Relaxed structures from a DFT study of an adatom of Y on free-standing monolayer h-BN

They can include metastable forms and reference structures, such as a clean host or a free molecule. Learned potentials proposed many of the starting structures, and made any amorphous part.

A slab (B81N81Y, charge -1, net moment 2 μB), relaxed in r2SCAN+rVV10:
163
Lattice="22.4948 0 0 -11.2474 19.4811 0 0 0 16" pbc="T T F"
B 9.998 -0.001 6.638
N 9.998 1.442 6.649
N -2.499 5.777 6.648
N 0.001 5.777 6.648
B -3.748 6.494 6.639
B -1.249 6.494 6.634
B 1.249 6.494 6.638
B 3.748 6.493 6.646
B 16.248 6.493 6.649
N -3.749 7.939 6.614
N -1.249 7.939 6.607
N 1.25 7.939 6.613
N 3.749 7.937 6.628
N 6.248 7.937 6.646
N 13.747 7.937 6.648
N 16.247 7.937 6.63
B -4.998 8.658 6.616
B -2.499 8.658 6.602
B 0 8.658 6.602
B 2.499 8.658 6.614
B 4.998 8.658 6.635
B 14.998 8.658 6.636
N -4.998 10.101 6.604
N -2.499 10.102 6.588
N 0 10.102 6.587
N 2.499 10.101 6.603
N 4.998 10.101 6.629
N 14.998 10.101 6.631
B -6.248 10.823 6.617
B -3.749 10.823 6.593
B -1.249 10.823 6.584
B 1.25 10.823 6.592
B 3.749 10.823 6.616
B 6.248 10.824 6.649
B 13.748 10.824 6.649
N -6.246 12.264 6.616
N -3.748 12.265 6.589
N -1.249 12.266 6.58
N 1.249 12.265 6.589
N 3.747 12.264 6.616
B -7.497 12.988 6.642
B -4.998 12.987 6.605
B -2.499 12.987 6.585
B 0 12.987 6.585
B 2.499 12.987 6.605
B 4.999 12.988 6.642
N -4.996 14.429 6.61
N -2.498 14.429 6.59
N -0.001 14.429 6.59
N 2.497 14.429 6.611
B -6.248 15.151 6.638
B -3.749 15.151 6.605
B -1.249 15.151 6.595
B 1.25 15.151 6.606
B 3.749 15.151 6.639
N -3.747 16.593 6.617
N -1.249 16.594 6.606
N 1.248 16.593 6.618
B -4.999 17.315 6.642
B -2.499 17.316 6.618
B 0 17.316 6.619
B 2.5 17.315 6.644
N -2.498 18.758 6.632
N 0 18.758 6.633
B 7.497 -0.002 6.65
B 12.499 -0.002 6.652
N 5 1.442 6.7
N 7.499 1.442 6.66
N 12.497 1.442 6.662
N 14.996 1.442 6.702
B 3.743 2.16 6.728
B 6.245 2.162 6.678
B 8.747 2.163 6.657
B 11.249 2.163 6.658
B 13.751 2.162 6.681
B 16.253 2.16 6.73
N -1.249 3.617 6.709
N 1.251 3.613 6.711
N 3.749 3.608 6.698
N 6.249 3.607 6.674
N 8.748 3.607 6.66
N 11.248 3.607 6.661
N 13.747 3.607 6.676
N 16.247 3.608 6.701
N 18.745 3.613 6.713
B -2.498 4.33 6.692
B -0.001 4.33 6.691
B 2.497 4.328 6.689
B 4.996 4.327 6.677
B 7.497 4.328 6.665
B 9.998 4.328 6.661
B 12.499 4.328 6.667
B 15 4.327 6.68
B 17.499 4.328 6.691
N 2.5 5.774 6.653
N 4.999 5.772 6.657
N 7.498 5.772 6.659
N 9.998 5.772 6.661
N 12.498 5.772 6.661
N 14.997 5.772 6.66
N 17.496 5.774 6.655
B 6.247 6.493 6.654
B 8.748 6.494 6.66
B 11.248 6.494 6.661
B 13.749 6.493 6.656
N 8.748 7.937 6.66
N 11.248 7.937 6.66
B 7.498 8.659 6.655
B 9.998 8.66 6.665
B 12.498 8.659 6.656
N 7.498 10.101 6.659
N 9.998 10.101 6.675
N 12.498 10.101 6.66
B 8.748 10.827 6.679
B 11.248 10.827 6.679
N 6.247 12.264 6.657
N 8.748 12.265 6.701
N 11.248 12.265 6.701
N 13.749 12.264 6.657
B 7.498 12.99 6.693
B 9.998 12.995 6.73
B 12.498 12.99 6.693
N -7.494 14.427 6.652
N 4.995 14.427 6.652
N 7.494 14.427 6.717
N 12.502 14.427 6.717
B -8.746 15.152 6.696
B 6.248 15.152 6.696
N -8.74 16.59 6.713
N -6.244 16.592 6.651
N 3.745 16.592 6.653
N 6.241 16.59 6.714
B -7.498 17.315 6.695
B 4.999 17.315 6.696
N -7.493 18.757 6.715
N -4.996 18.758 6.657
N 2.497 18.758 6.659
N 4.994 18.757 6.717
B -6.251 19.479 6.692
B 3.752 19.479 6.694
N 2.501 1.443 6.776
N 17.495 1.443 6.778
N 0.001 1.46 6.844
N 19.995 1.459 6.844
B -1.249 2.169 6.797
B 1.243 2.165 6.779
B 18.753 2.165 6.781
N 9.998 14.429 6.781
B 8.744 15.157 6.785
B 11.251 15.158 6.785
N 8.734 16.585 6.848
N 11.262 16.585 6.849
B -9.993 17.314 6.801
B 7.494 17.313 6.801
N -9.982 18.752 6.847
N 7.484 18.752 6.847
B -8.751 19.474 6.782
B 6.252 19.475 6.783
N 9.998 18.759 6.925
B 0.008 0.004 7.006
B 19.988 0.004 7.002
B 9.998 17.307 7.009
Y 9.998 18.761 9.42

A slab (B81N81Y, charge -1), relaxed in r2SCAN+rVV10:
163
Lattice="22.4948 0 0 -11.2474 19.4811 0 0 0 16" pbc="T T F"
B 9.998 -0.002 6.527
N 7.498 1.442 6.548
N 9.998 1.442 6.54
B 8.747 2.163 6.547
N -2.499 5.774 6.538
N 0 5.774 6.531
N 2.499 5.773 6.533
N 4.998 5.772 6.545
N 17.497 5.773 6.549
B -3.748 6.493 6.532
B -1.249 6.493 6.521
B 1.249 6.493 6.52
B 3.748 6.493 6.533
B 16.248 6.493 6.549
N -3.749 7.937 6.508
N -1.249 7.938 6.494
N 1.25 7.937 6.498
N 3.749 7.937 6.52
N 16.247 7.937 6.537
B -4.998 8.658 6.517
B -2.499 8.658 6.493
B 0 8.658 6.487
B 2.499 8.658 6.503
B 4.999 8.659 6.538
N -4.998 10.101 6.508
N -2.499 10.101 6.478
N 0 10.101 6.473
N 2.499 10.101 6.494
N 4.998 10.101 6.54
B -6.248 10.824 6.533
B -3.749 10.823 6.489
B -1.249 10.823 6.471
B 1.25 10.823 6.48
B 3.75 10.824 6.517
N -6.247 12.264 6.535
N -3.748 12.265 6.486
N -1.249 12.265 6.466
N 1.249 12.265 6.477
N 3.748 12.264 6.52
B -4.999 12.987 6.511
B -2.5 12.987 6.475
B 0.001 12.987 6.471
B 2.501 12.987 6.5
N -4.997 14.429 6.516
N -2.499 14.43 6.479
N 0 14.43 6.476
N 2.499 14.429 6.506
B -3.75 15.151 6.501
B -1.249 15.151 6.481
B 1.252 15.151 6.496
B 3.752 15.151 6.546
N -3.749 16.594 6.511
N -1.249 16.594 6.493
N 1.25 16.594 6.509
B -5.003 17.315 6.542
B -2.501 17.315 6.507
B 0.002 17.315 6.507
B 2.504 17.315 6.541
N -2.5 18.758 6.52
N 0.001 18.759 6.522
B -3.752 19.479 6.54
B 1.254 19.479 6.544
N 2.498 1.443 6.643
N 4.998 1.442 6.584
N 12.498 1.442 6.556
N 14.998 1.442 6.598
B 1.247 2.163 6.639
B 3.744 2.16 6.6
B 6.245 2.162 6.563
B 11.249 2.163 6.552
B 13.751 2.162 6.575
B 16.253 2.16 6.616
N -1.25 3.612 6.597
N 1.249 3.61 6.582
N 3.748 3.607 6.57
N 6.248 3.607 6.558
N 8.748 3.607 6.555
N 11.248 3.607 6.56
N 13.748 3.607 6.572
N 16.248 3.607 6.587
N 18.746 3.61 6.595
B -2.498 4.329 6.578
B -0.001 4.328 6.571
B 2.497 4.327 6.562
B 4.996 4.327 6.557
B 7.497 4.328 6.557
B 9.998 4.329 6.562
B 12.499 4.328 6.568
B 15 4.327 6.574
B 17.499 4.327 6.578
N 7.498 5.772 6.56
N 9.998 5.772 6.572
N 12.498 5.772 6.571
N 14.998 5.772 6.562
B 6.248 6.494 6.553
B 8.748 6.495 6.573
B 11.248 6.495 6.579
B 13.748 6.494 6.568
N 6.248 7.937 6.555
N 8.748 7.937 6.587
N 11.248 7.937 6.593
N 13.748 7.937 6.57
B 7.499 8.661 6.58
B 9.998 8.662 6.606
B 12.497 8.661 6.591
B 14.997 8.659 6.554
N 7.498 10.102 6.598
N 9.998 10.101 6.636
N 12.498 10.102 6.609
N 14.998 10.101 6.556
B 6.249 10.826 6.577
B 8.749 10.83 6.64
B 11.247 10.83 6.647
B 13.747 10.826 6.592
N 6.247 12.264 6.591
N 13.749 12.264 6.607
B -7.499 12.988 6.577
B 5 12.989 6.561
N -7.495 14.428 6.588
N 4.996 14.428 6.574
B -6.251 15.151 6.555
B 6.251 15.152 6.64
N -6.248 16.593 6.564
N 3.749 16.593 6.56
B -7.505 17.313 6.619
B 5.006 17.313 6.618
N -7.5 18.758 6.63
N -5 18.758 6.553
N 2.501 18.758 6.557
N 5.001 18.758 6.637
B -6.256 19.477 6.59
B 3.757 19.477 6.598
N 17.498 1.443 6.659
N -0.001 1.451 6.688
N 19.997 1.45 6.697
B -1.249 2.166 6.665
B 18.749 2.163 6.652
N 8.747 12.266 6.683
N 11.249 12.266 6.691
B 7.499 12.993 6.654
B 9.998 13.001 6.742
B 12.497 12.993 6.667
N 7.493 14.426 6.683
N 12.503 14.427 6.699
B -8.75 15.151 6.653
N -8.744 16.591 6.664
N 6.245 16.591 6.657
B -8.758 19.475 6.688
B 6.26 19.475 6.699
B 20.002 0.006 6.839
B 22.488 0.007 6.831
N 9.998 14.428 6.836
B 8.742 15.165 6.816
B 11.254 15.165 6.828
B 7.509 17.3 6.795
B 12.487 17.3 6.8
N -9.997 18.761 6.789
N 7.5 18.761 6.797
N 8.725 16.581 6.927
N 11.27 16.583 6.942
N 9.999 18.78 6.995
B 9.993 17.297 7.321
Y 10.088 18.279 9.534

A slab (B81N81Y, charge -1, net moment 2 μB), relaxed in HSE06:
163
Lattice="22.4557 0 0 -11.2278 19.4472 0 0 0 16" pbc="T T F"
B 9.979 -0.001 6.725
B 12.476 -0.001 6.724
N 9.98 1.44 6.727
N 12.476 1.44 6.726
B 8.731 2.159 6.738
B 11.228 2.16 6.725
B 13.725 2.159 6.736
N 8.733 3.601 6.731
N 11.228 3.601 6.724
N 13.723 3.601 6.731
B 7.483 4.32 6.736
B 9.98 4.321 6.725
B 12.476 4.321 6.726
B 14.973 4.32 6.735
N -2.495 5.766 6.727
N 0 5.767 6.729
N 2.496 5.766 6.731
N 4.99 5.763 6.728
N 7.485 5.762 6.723
N 9.98 5.762 6.722
N 12.476 5.762 6.723
N 14.971 5.762 6.723
N 17.466 5.763 6.725
B -3.742 6.483 6.717
B -1.247 6.483 6.717
B 1.247 6.483 6.719
B 3.742 6.483 6.721
B 6.237 6.482 6.721
B 8.732 6.483 6.723
B 11.228 6.483 6.725
B 13.724 6.483 6.723
B 16.219 6.482 6.719
N -3.742 7.924 6.7
N -1.247 7.925 6.696
N 1.248 7.925 6.697
N 3.743 7.924 6.703
N 6.238 7.923 6.712
N 8.733 7.923 6.723
N 11.228 7.923 6.73
N 13.723 7.923 6.723
N 16.218 7.923 6.711
B -4.99 8.643 6.704
B -2.495 8.643 6.694
B 0 8.644 6.691
B 2.495 8.643 6.696
B 4.99 8.643 6.706
B 7.485 8.644 6.721
B 9.98 8.646 6.735
B 12.476 8.646 6.735
B 14.971 8.644 6.721
N -4.989 10.083 6.703
N -2.494 10.084 6.686
N 0 10.084 6.68
N 2.495 10.084 6.687
N 4.989 10.083 6.704
N 7.485 10.083 6.728
N 14.971 10.083 6.728
B -6.237 10.804 6.722
B -3.742 10.804 6.696
B -1.247 10.804 6.682
B 1.248 10.804 6.683
B 3.742 10.804 6.697
B 6.237 10.804 6.722
N -6.234 12.242 6.734
N -3.74 12.243 6.699
N -1.247 12.244 6.681
N 1.247 12.244 6.681
N 3.741 12.243 6.699
N 6.235 12.242 6.732
B -4.989 12.964 6.724
B -2.495 12.964 6.694
B 0 12.964 6.683
B 2.495 12.964 6.693
B 4.989 12.964 6.722
N -4.985 14.402 6.737
N -2.493 14.404 6.701
N 0 14.404 6.689
N 2.493 14.404 6.7
N 4.985 14.402 6.733
B -3.742 15.125 6.726
B -1.247 15.125 6.699
B 1.247 15.125 6.698
B 3.742 15.125 6.722
N -3.739 16.564 6.738
N -1.246 16.565 6.708
N 1.247 16.565 6.706
N 3.739 16.564 6.733
B -2.495 17.285 6.727
B 0 17.286 6.71
B 2.495 17.285 6.723
N -2.494 18.726 6.733
N 0 18.726 6.716
N 2.495 18.726 6.73
B 7.482 -0.002 6.759
B 14.974 -0.002 6.754
N 4.99 1.44 6.816
N 7.485 1.44 6.755
N 14.971 1.44 6.753
N 17.466 1.44 6.81
B 3.737 2.158 6.831
B 6.233 2.158 6.776
B 16.222 2.158 6.772
B 18.719 2.158 6.825
N -1.249 3.611 6.787
N 1.249 3.611 6.789
N 3.743 3.603 6.78
N 6.237 3.601 6.753
N 16.219 3.601 6.751
N 18.713 3.603 6.775
B -2.494 4.323 6.764
B 0 4.324 6.77
B 2.494 4.323 6.768
B 4.987 4.32 6.754
B 17.469 4.32 6.751
N 9.98 10.084 6.752
N 12.476 10.084 6.752
B 8.733 10.807 6.753
B 11.228 10.809 6.773
B 13.723 10.807 6.754
N 8.731 12.244 6.78
N 11.228 12.244 6.813
N 13.725 12.244 6.781
B -7.483 12.965 6.772
B 7.484 12.965 6.769
B 9.98 12.971 6.83
B 12.476 12.971 6.831
N -7.478 14.399 6.796
N 7.478 14.399 6.791
B -6.235 15.124 6.778
B 6.236 15.124 6.773
N -6.229 16.562 6.798
N 6.229 16.562 6.791
B -4.99 17.284 6.776
B 4.99 17.284 6.769
N -4.989 18.726 6.786
N 4.989 18.726 6.779
B -6.243 19.444 6.834
B 6.243 19.444 6.828
N 2.495 1.444 6.888
N 19.961 1.444 6.883
N 0 1.467 6.9
B -1.243 2.167 6.859
B 1.243 2.167 6.862
N 9.977 14.403 6.888
N 12.479 14.403 6.889
B -8.725 15.126 6.866
B 8.725 15.126 6.863
N -8.71 16.553 6.906
N 8.71 16.553 6.902
B -7.482 17.279 6.868
B 7.482 17.279 6.862
N -7.482 18.725 6.892
N 7.482 18.725 6.885
B 2.494 -0.001 6.957
B 19.962 -0.001 6.951
B 11.228 15.127 6.955
N 11.228 16.562 7.041
N -9.977 18.729 7.041
N 9.977 18.729 7.039
B 0 0.027 7.084
B -9.957 17.273 7.088
B 9.957 17.273 7.087
Y 11.226 18.007 9.32

A slab (B81N81Y, charge -1, net moment 2 μB), relaxed in HSE06:
163
Lattice="22.4557 0 0 -11.2278 19.4472 0 0 0 16" pbc="T T F"
B 7.484 -0.001 6.619
B 9.98 -0.001 6.605
B 12.477 -0.001 6.62
N 7.485 1.44 6.627
N 9.98 1.44 6.614
N 12.475 1.44 6.628
B 6.234 2.159 6.648
B 8.732 2.16 6.622
B 11.229 2.16 6.622
B 13.727 2.159 6.649
N 6.238 3.601 6.642
N 8.733 3.601 6.625
N 11.228 3.601 6.625
N 13.723 3.601 6.643
B 4.986 4.319 6.647
B 7.483 4.32 6.63
B 9.98 4.321 6.624
B 12.477 4.32 6.631
B 14.974 4.319 6.648
N -2.495 5.767 6.626
N 0 5.767 6.626
N 2.495 5.764 6.627
N 4.99 5.762 6.626
N 7.485 5.762 6.624
N 9.98 5.762 6.624
N 12.476 5.762 6.625
N 14.971 5.762 6.627
N 17.466 5.764 6.628
B -3.742 6.482 6.614
B -1.247 6.483 6.611
B 1.247 6.482 6.613
B 3.741 6.482 6.617
B 6.236 6.482 6.621
B 8.732 6.483 6.624
B 11.229 6.483 6.624
B 13.725 6.482 6.622
B 16.22 6.482 6.618
N -3.742 7.925 6.587
N -1.247 7.926 6.581
N 1.248 7.925 6.586
N 3.742 7.924 6.598
N 6.237 7.923 6.613
N 8.733 7.923 6.624
N 11.228 7.923 6.625
N 13.723 7.923 6.614
N 16.218 7.924 6.599
B -4.989 8.643 6.587
B -2.495 8.643 6.576
B 0 8.643 6.576
B 2.495 8.643 6.586
B 4.989 8.644 6.603
B 7.485 8.645 6.621
B 9.98 8.646 6.631
B 12.476 8.645 6.622
B 14.971 8.644 6.604
N -4.989 10.084 6.575
N -2.495 10.085 6.561
N 0 10.085 6.561
N 2.494 10.084 6.575
N 4.989 10.084 6.599
N 7.485 10.084 6.627
N 9.98 10.084 6.643
N 12.476 10.084 6.628
N 14.971 10.084 6.6
B -6.237 10.804 6.587
B -3.742 10.804 6.565
B -1.247 10.804 6.557
B 1.247 10.804 6.565
B 3.742 10.804 6.587
B 6.237 10.806 6.619
B 8.733 10.808 6.649
B 11.228 10.808 6.649
B 13.723 10.806 6.619
N -6.236 12.243 6.588
N -3.741 12.244 6.562
N -1.247 12.244 6.553
N 1.247 12.244 6.562
N 3.741 12.243 6.588
N 6.236 12.243 6.63
N 13.725 12.243 6.629
B -7.485 12.966 6.615
B -4.99 12.965 6.577
B -2.495 12.965 6.558
B 0 12.965 6.558
B 2.495 12.965 6.577
B 4.99 12.966 6.616
N -7.481 14.403 6.628
N -4.988 14.404 6.583
N -2.494 14.405 6.562
N -0.001 14.405 6.562
N 2.493 14.404 6.584
N 4.986 14.403 6.629
B -6.237 15.125 6.613
B -3.742 15.125 6.577
B -1.247 15.125 6.566
B 1.248 15.125 6.578
B 3.742 15.125 6.614
N -6.233 16.564 6.628
N -3.741 16.565 6.588
N -1.247 16.565 6.576
N 1.246 16.565 6.589
N 3.738 16.564 6.629
B -4.991 17.285 6.615
B -2.495 17.286 6.588
B 0 17.286 6.588
B 2.496 17.285 6.616
N -4.988 18.726 6.629
N -2.494 18.726 6.6
N 0 18.726 6.601
N 2.493 18.726 6.63
N 4.991 1.44 6.674
N 14.97 1.44 6.675
B 3.736 2.157 6.706
B 16.225 2.157 6.708
N -1.247 3.61 6.699
N 1.248 3.607 6.696
N 3.742 3.602 6.673
N 16.218 3.602 6.674
N 18.713 3.607 6.697
B -2.494 4.322 6.676
B -0.001 4.322 6.675
B 2.492 4.32 6.666
B 17.469 4.32 6.668
N 8.732 12.244 6.675
N 11.229 12.244 6.675
B 7.485 12.968 6.669
B 9.98 12.973 6.708
B 12.476 12.968 6.669
N 7.481 14.402 6.699
N 12.48 14.402 6.699
B -8.732 15.126 6.677
B 6.237 15.126 6.678
N -8.725 16.561 6.701
N 6.23 16.561 6.702
B -7.485 17.285 6.677
B 4.99 17.285 6.679
N -7.48 18.724 6.698
N 4.985 18.724 6.7
B -6.24 19.445 6.668
B 3.746 19.445 6.669
N 2.496 1.441 6.764
N 17.464 1.441 6.766
B -1.247 2.166 6.799
B 1.24 2.161 6.773
B 18.721 2.161 6.774
N 9.98 14.404 6.767
B 8.729 15.132 6.776
B 11.232 15.132 6.775
B -9.976 17.284 6.8
B 7.481 17.284 6.802
B -8.737 19.441 6.774
B 6.242 19.44 6.775
N 0.001 1.458 6.851
N 19.96 1.458 6.852
N 8.718 16.557 6.854
N 11.242 16.557 6.854
N -9.965 18.719 6.853
N 7.47 18.719 6.854
N 9.98 18.727 6.943
B 0.007 0.004 7.017
B 19.954 0.004 7.018
B 9.98 17.279 7.02
Y 9.981 18.729 9.447

A slab (B81N81Y, charge -1), relaxed in HSE06:
163
Lattice="22.4557 0 0 -11.2278 19.4472 0 0 0 16" pbc="T T F"
N -3.744 7.925 6.546
N -1.249 7.926 6.549
B -4.991 8.644 6.544
B -2.497 8.644 6.538
B -0.002 8.645 6.544
N -4.992 10.085 6.534
N -2.497 10.086 6.522
N -0.002 10.086 6.526
N 2.492 10.085 6.545
B -6.24 10.806 6.549
B -3.745 10.806 6.525
B -1.25 10.805 6.52
B 1.245 10.805 6.532
N -3.744 12.245 6.522
N -1.25 12.246 6.513
N 1.245 12.245 6.526
B -4.993 12.967 6.54
B -2.497 12.966 6.518
B -0.002 12.966 6.52
B 2.493 12.966 6.545
N -4.991 14.406 6.548
N -2.497 14.406 6.521
N -0.003 14.406 6.522
N 2.491 14.405 6.549
B -3.746 15.127 6.54
B -1.25 15.127 6.525
B 1.246 15.126 6.538
N -1.249 16.567 6.534
N 1.245 16.566 6.546
B -2.498 17.287 6.549
B -0.002 17.287 6.544
B 7.481 0 6.589
B 9.978 0 6.561
B 12.476 0 6.569
B 14.973 -0.002 6.615
N 7.483 1.441 6.599
N 9.979 1.441 6.57
N 12.474 1.441 6.574
N 14.97 1.441 6.611
B 6.231 2.159 6.631
B 8.729 2.16 6.586
B 11.227 2.161 6.573
B 13.725 2.16 6.589
B 16.222 2.158 6.637
N 6.236 3.602 6.622
N 8.731 3.602 6.589
N 11.226 3.602 6.576
N 13.722 3.602 6.583
N 16.218 3.602 6.611
B -2.494 4.322 6.644
B 4.984 4.32 6.633
B 7.481 4.321 6.602
B 9.978 4.322 6.583
B 12.475 4.322 6.578
B 14.972 4.321 6.589
B 17.468 4.32 6.615
N -2.497 5.766 6.592
N -0.002 5.768 6.607
N 2.493 5.766 6.611
N 4.988 5.764 6.606
N 7.483 5.763 6.595
N 9.979 5.763 6.585
N 12.474 5.763 6.576
N 14.97 5.763 6.574
N 17.465 5.764 6.58
B -3.743 6.483 6.573
B -1.249 6.484 6.582
B 1.245 6.484 6.593
B 3.739 6.483 6.597
B 6.234 6.483 6.596
B 8.73 6.484 6.591
B 11.226 6.484 6.583
B 13.723 6.483 6.573
B 16.218 6.482 6.569
N 1.246 7.926 6.56
N 3.74 7.925 6.573
N 6.235 7.924 6.587
N 8.731 7.924 6.596
N 11.226 7.924 6.59
N 13.722 7.924 6.571
N 16.217 7.924 6.554
B 2.493 8.645 6.559
B 4.988 8.645 6.578
B 7.483 8.646 6.596
B 9.978 8.647 6.603
B 12.474 8.647 6.587
B 14.969 8.645 6.562
N 4.987 10.085 6.574
N 7.483 10.085 6.607
N 9.978 10.085 6.624
N 12.474 10.085 6.6
N 14.969 10.085 6.562
B 3.74 10.805 6.559
B 6.235 10.807 6.598
B 8.731 10.81 6.634
B 11.226 10.811 6.632
B 13.721 10.808 6.59
N -6.238 12.245 6.553
N 3.739 12.245 6.56
N 6.233 12.244 6.612
N 13.722 12.245 6.607
B -7.488 12.968 6.588
B 4.988 12.966 6.593
N -7.484 14.405 6.605
N 4.984 14.404 6.608
B -6.241 15.127 6.585
B 3.741 15.126 6.583
N -6.237 16.566 6.605
N -3.743 16.566 6.552
N 3.738 16.565 6.593
B -4.994 17.287 6.588
B 2.495 17.286 6.573
B 4.99 17.285 6.644
N -4.991 18.727 6.606
N -2.497 18.727 6.562
N -0.002 18.727 6.553
N 2.493 18.727 6.58
B 4.983 -0.002 6.66
N 4.988 1.441 6.67
N 17.465 1.441 6.688
B 3.733 2.157 6.714
B 18.718 2.159 6.713
N -1.249 3.611 6.685
N 1.247 3.61 6.696
N 3.741 3.604 6.67
N 18.712 3.604 6.652
B -0.001 4.324 6.665
B 2.491 4.322 6.66
N 8.73 12.245 6.671
N 11.226 12.246 6.671
B 7.482 12.968 6.661
B 9.978 12.975 6.716
B 12.473 12.971 6.661
N 7.477 14.402 6.697
N 12.477 14.404 6.701
B -8.736 15.129 6.669
B 6.235 15.125 6.667
N -8.729 16.564 6.699
N 6.229 16.563 6.686
B -7.49 17.287 6.669
N -7.483 18.726 6.701
N 4.987 18.726 6.653
B 6.242 19.443 6.713
N 2.495 1.444 6.794
N 19.959 1.447 6.794
B -1.24 2.166 6.789
B 1.239 2.164 6.795
N 9.977 14.404 6.796
B 8.725 15.132 6.797
B 11.23 15.137 6.805
B -9.98 17.286 6.835
B 7.484 17.277 6.791
N 7.479 18.724 6.795
B -8.742 19.44 6.804
B 19.958 0.002 6.878
N -0.001 1.467 6.886
N 8.709 16.554 6.888
N 11.24 16.557 6.911
N -9.967 18.721 6.911
N 9.969 18.733 7.002
B 0.002 0.017 7.132
B 9.967 17.276 7.135
Y 10.311 18.544 9.487

A slab (B81N81Y, charge -2, net moment 3 μB), relaxed in r2SCAN+rVV10:
163
Lattice="22.4948 0 0 -11.2474 19.4811 0 0 0 16" pbc="T T F"
B 7.498 -0.001 6.629
B 9.998 -0.001 6.614
B 12.498 -0.001 6.63
N 7.499 1.442 6.633
N 9.998 1.442 6.618
N 12.497 1.442 6.634
B 8.747 2.163 6.623
B 11.249 2.163 6.624
N 6.249 3.607 6.642
N 8.748 3.607 6.622
N 11.248 3.607 6.623
N 13.747 3.607 6.645
B 4.996 4.327 6.649
B 7.497 4.328 6.627
B 9.998 4.328 6.619
B 12.499 4.328 6.629
N -2.499 5.776 6.641
N 0 5.776 6.64
N 2.5 5.774 6.636
N 4.999 5.772 6.628
N 7.498 5.772 6.619
N 9.998 5.772 6.617
N 12.498 5.772 6.621
N 14.997 5.772 6.631
N 17.496 5.774 6.64
B -3.748 6.494 6.628
B -1.249 6.494 6.627
B 1.249 6.494 6.626
B 3.748 6.493 6.623
B 6.248 6.493 6.619
B 8.748 6.494 6.617
B 11.248 6.494 6.618
B 13.748 6.493 6.622
B 16.248 6.493 6.627
N -3.749 7.938 6.604
N -1.249 7.939 6.6
N 1.25 7.938 6.602
N 3.749 7.937 6.606
N 6.248 7.937 6.612
N 8.748 7.937 6.618
N 11.248 7.937 6.619
N 13.747 7.937 6.615
N 16.247 7.937 6.609
B -4.998 8.658 6.602
B -2.499 8.658 6.595
B 0 8.658 6.594
B 2.499 8.658 6.599
B 4.998 8.658 6.607
B 7.498 8.659 6.618
B 9.998 8.66 6.625
B 12.498 8.659 6.62
B 14.998 8.658 6.611
N -4.998 10.101 6.592
N -2.499 10.102 6.583
N 0 10.102 6.582
N 2.499 10.101 6.59
N 4.998 10.101 6.606
N 7.498 10.101 6.626
N 9.998 10.101 6.639
N 12.498 10.101 6.628
N 14.998 10.101 6.609
B -6.248 10.823 6.602
B -3.749 10.823 6.586
B -1.249 10.823 6.579
B 1.25 10.823 6.584
B 3.749 10.823 6.599
B 6.248 10.824 6.622
B 8.748 10.826 6.646
B 11.248 10.826 6.647
B 13.748 10.824 6.625
N -6.246 12.265 6.605
N -3.748 12.265 6.584
N -1.249 12.266 6.576
N 1.249 12.265 6.583
N 3.747 12.265 6.603
N 6.247 12.264 6.636
N 13.749 12.264 6.638
B -7.497 12.987 6.629
B -4.998 12.987 6.598
B -2.499 12.987 6.581
B 0 12.987 6.581
B 2.499 12.987 6.596
B 4.998 12.988 6.627
N -7.494 14.428 6.644
N -4.996 14.429 6.605
N -2.498 14.429 6.585
N -0.001 14.429 6.585
N 2.497 14.429 6.603
N 4.995 14.428 6.642
B -6.248 15.151 6.631
B -3.749 15.151 6.599
B -1.249 15.151 6.588
B 1.25 15.151 6.598
B 3.749 15.151 6.63
N -6.244 16.593 6.646
N -3.747 16.594 6.608
N -1.249 16.594 6.596
N 1.248 16.594 6.608
N 3.745 16.593 6.646
B -4.999 17.315 6.633
B -2.499 17.316 6.605
B 0 17.316 6.605
B 2.5 17.315 6.633
N -4.996 18.758 6.643
N -2.499 18.759 6.613
N 0 18.759 6.613
N 2.498 18.758 6.644
N 5 1.442 6.681
N 14.996 1.442 6.684
B 3.744 2.161 6.712
B 6.246 2.162 6.652
B 13.75 2.162 6.654
B 16.252 2.161 6.715
N -1.249 3.616 6.706
N 1.251 3.613 6.703
N 3.749 3.608 6.678
N 16.247 3.608 6.682
N 18.745 3.613 6.706
B -2.499 4.33 6.686
B 0 4.33 6.685
B 2.497 4.328 6.674
B 15 4.327 6.653
B 17.499 4.328 6.677
N 8.748 12.265 6.675
N 11.248 12.265 6.676
B 7.498 12.99 6.672
B 9.998 12.994 6.708
B 12.498 12.99 6.673
N 7.494 14.427 6.703
N 12.502 14.427 6.704
B -8.746 15.151 6.688
B 6.247 15.152 6.687
N -8.74 16.59 6.71
N 6.241 16.59 6.71
B -7.497 17.315 6.691
B 4.998 17.315 6.691
N -7.493 18.757 6.71
N 4.994 18.757 6.711
B -6.25 19.479 6.679
B 3.751 19.479 6.681
N 2.501 1.443 6.769
N 17.495 1.443 6.772
N 0.001 1.459 6.842
N 19.995 1.459 6.844
B -1.25 2.17 6.796
B 1.244 2.165 6.774
B 18.752 2.165 6.776
N 9.998 14.429 6.764
B 8.744 15.157 6.773
B 11.252 15.157 6.773
N 8.734 16.585 6.845
N 11.262 16.585 6.844
B -9.993 17.313 6.799
B 7.494 17.313 6.8
N -9.983 18.752 6.847
N 7.484 18.752 6.849
B -8.75 19.475 6.778
B 6.251 19.475 6.78
N 9.998 18.759 6.926
B 0.008 0.004 6.995
B 19.987 0.004 7
B 9.998 17.306 7
Y 9.998 18.78 9.424
